Relaxed structures: SnIBr2

Biaxial strain was applied to SnIBr2 in the (001) plane. Positive strain is tensile. Indices refer to the conventional cell of the ordered crystal (C2/m). The atoms and the rest of the lattice relaxed, so that the only stress is the imposed one.

SnIBr2 (C2/m), relaxed in LDA (SIESTA):
{"group": "C2/m", "cell": {"a": 6.75, "b": 11.32, "c": 7.945, "beta": 109.69}, "sites": [["Br", "8j", 0.2302, 0.3188, 0.7044], ["I", "4i", 0.2108, 0.5, 0.2817], ["Sn", "4i", 0.0551, 0, 0.1859]]}

SnIBr2 (C2/m), -1% biaxial strain in the (001) plane, relaxed in HSE06+D3 (VASP):
{"group": "C2/m", "cell": {"a": 7.345, "b": 12.262, "c": 8.72, "beta": 109.82}, "sites": [["Br", "8j", 0.2474, 0.1624, 0.2825], ["I", "4i", 0.2349, 0.5, 0.2594], ["Sn", "4i", 0.0477, 0, 0.1711]]}

SnIBr2 (C2/m), -1% biaxial strain in the (001) plane, relaxed in rev-vdW-DF2 (VASP):
{"group": "C2/m", "cell": {"a": 7.081, "b": 11.872, "c": 8.436, "beta": 109.98}, "sites": [["Br", "8j", 0.2411, 0.3286, 0.7099], ["I", "4i", 0.2207, 0.5, 0.2702], ["Sn", "4i", 0.0494, 0, 0.1782]]}

SnIBr2 (C2/m), -1% biaxial strain in the (001) plane, relaxed in r2SCAN+D3(BJ) (VASP):
{"group": "C2/m", "cell": {"a": 7.113, "b": 11.942, "c": 8.447, "beta": 109.89}, "sites": [["Br", "8j", 0.2445, 0.3318, 0.7109], ["I", "4i", 0.2256, 0.5, 0.2678], ["Sn", "4i", 0.0496, 0, 0.1765]]}

SnIBr2 (C2/m), -1% biaxial strain in the (001) plane, relaxed in LDA (SIESTA):
{"group": "C2/m", "cell": {"a": 6.688, "b": 11.206, "c": 7.994, "beta": 109.54}, "sites": [["Br", "8j", 0.2297, 0.3174, 0.7037], ["I", "4i", 0.2088, 0.5, 0.2822], ["Sn", "4i", 0.0544, 0, 0.1846]]}

SnIBr2 (C2/m), -2% biaxial strain in the (001) plane, relaxed in HSE06+D3 (VASP):
{"group": "C2/m", "cell": {"a": 7.27, "b": 12.138, "c": 8.718, "beta": 109.41}, "sites": [["Br", "8j", 0.2482, 0.1639, 0.2817], ["I", "4i", 0.2318, 0.5, 0.2607], ["Sn", "4i", 0.0471, 0, 0.1707]]}

SnIBr2 (C2/m), -2% biaxial strain in the (001) plane, relaxed in rev-vdW-DF2 (VASP):
{"group": "C2/m", "cell": {"a": 7.009, "b": 11.752, "c": 8.454, "beta": 109.83}, "sites": [["Br", "8j", 0.2402, 0.327, 0.7099], ["I", "4i", 0.218, 0.5, 0.2708], ["Sn", "4i", 0.0489, 0, 0.1776]]}

SnIBr2 (C2/m), -2% biaxial strain in the (001) plane, relaxed in r2SCAN+D3(BJ) (VASP):
{"group": "C2/m", "cell": {"a": 7.041, "b": 11.821, "c": 8.469, "beta": 109.73}, "sites": [["Br", "8j", 0.2431, 0.3302, 0.7113], ["I", "4i", 0.2237, 0.5, 0.2687], ["Sn", "4i", 0.0496, 0, 0.1759]]}

SnIBr2 (C2/m), -2% biaxial strain in the (001) plane, relaxed in LDA (SIESTA):
{"group": "C2/m", "cell": {"a": 6.62, "b": 11.093, "c": 8.053, "beta": 109.41}, "sites": [["Br", "8j", 0.2297, 0.3162, 0.7026], ["I", "4i", 0.2061, 0.5, 0.2824], ["Sn", "4i", 0.053, 0, 0.183]]}

SnIBr2 (C2/m), -3% biaxial strain in the (001) plane, relaxed in HSE06+D3 (VASP):
{"group": "C2/m", "cell": {"a": 7.195, "b": 12.014, "c": 8.74, "beta": 109.31}, "sites": [["Br", "8j", 0.2497, 0.3345, 0.7188], ["I", "4i", 0.2299, 0.5, 0.2612], ["Sn", "4i", 0.0474, 0, 0.1702]]}

SnIBr2 (C2/m), -3% biaxial strain in the (001) plane, relaxed in rev-vdW-DF2 (VASP):
{"group": "C2/m", "cell": {"a": 6.937, "b": 11.632, "c": 8.473, "beta": 109.63}, "sites": [["Br", "8j", 0.2398, 0.3254, 0.7098], ["I", "4i", 0.215, 0.5, 0.2712], ["Sn", "4i", 0.0482, 0, 0.1769]]}

SnIBr2 (C2/m), -3% biaxial strain in the (001) plane, relaxed in r2SCAN+D3(BJ) (VASP):
{"group": "C2/m", "cell": {"a": 6.968, "b": 11.7, "c": 8.49, "beta": 109.61}, "sites": [["Br", "8j", 0.2425, 0.3286, 0.7112], ["I", "4i", 0.2205, 0.5, 0.2688], ["Sn", "4i", 0.0489, 0, 0.1752]]}

SnIBr2 (C2/m), -3% biaxial strain in the (001) plane, relaxed in LDA (SIESTA):
{"group": "C2/m", "cell": {"a": 6.552, "b": 10.979, "c": 8.14, "beta": 109.6}, "sites": [["Br", "8j", 0.2318, 0.3154, 0.6999], ["I", "4i", 0.1995, 0.5, 0.2797], ["Sn", "4i", 0.0486, 0, 0.1808]]}

SnIBr2 (C2/m), -3% biaxial strain in the (001) plane, other dimensions held, relaxed in HSE06+D3 (VASP):
{"group": "C2/m", "cell": {"a": 7.196, "b": 12.014, "c": 8.705, "beta": 109.64}, "sites": [["Br", "8j", 0.2485, 0.3344, 0.7177], ["I", "4i", 0.2302, 0.5, 0.2612], ["Sn", "4i", 0.0481, 0, 0.171]]}

SnIBr2 (C2/m), -3% biaxial strain in the (001) plane, other dimensions held, relaxed in rev-vdW-DF2 (VASP):
{"group": "C2/m", "cell": {"a": 6.938, "b": 11.632, "c": 8.391, "beta": 109.62}, "sites": [["Br", "8j", 0.239, 0.325, 0.7098], ["I", "4i", 0.2153, 0.5, 0.2725], ["Sn", "4i", 0.0491, 0, 0.1782]]}

SnIBr2 (C2/m), -3% biaxial strain in the (001) plane, other dimensions held, relaxed in r2SCAN+D3(BJ) (VASP):
{"group": "C2/m", "cell": {"a": 6.97, "b": 11.7, "c": 8.406, "beta": 109.56}, "sites": [["Br", "8j", 0.2418, 0.3282, 0.7108], ["I", "4i", 0.2207, 0.5, 0.2702], ["Sn", "4i", 0.0498, 0, 0.1766]]}

SnIBr2 (C2/m), -3% biaxial strain in the (001) plane, other dimensions held, relaxed in LDA (SIESTA):
{"group": "C2/m", "cell": {"a": 6.553, "b": 10.979, "c": 7.907, "beta": 109.12}, "sites": [["Br", "8j", 0.2268, 0.3129, 0.7062], ["I", "4i", 0.2061, 0.5, 0.2859], ["Sn", "4i", 0.0567, 0, 0.185]]}
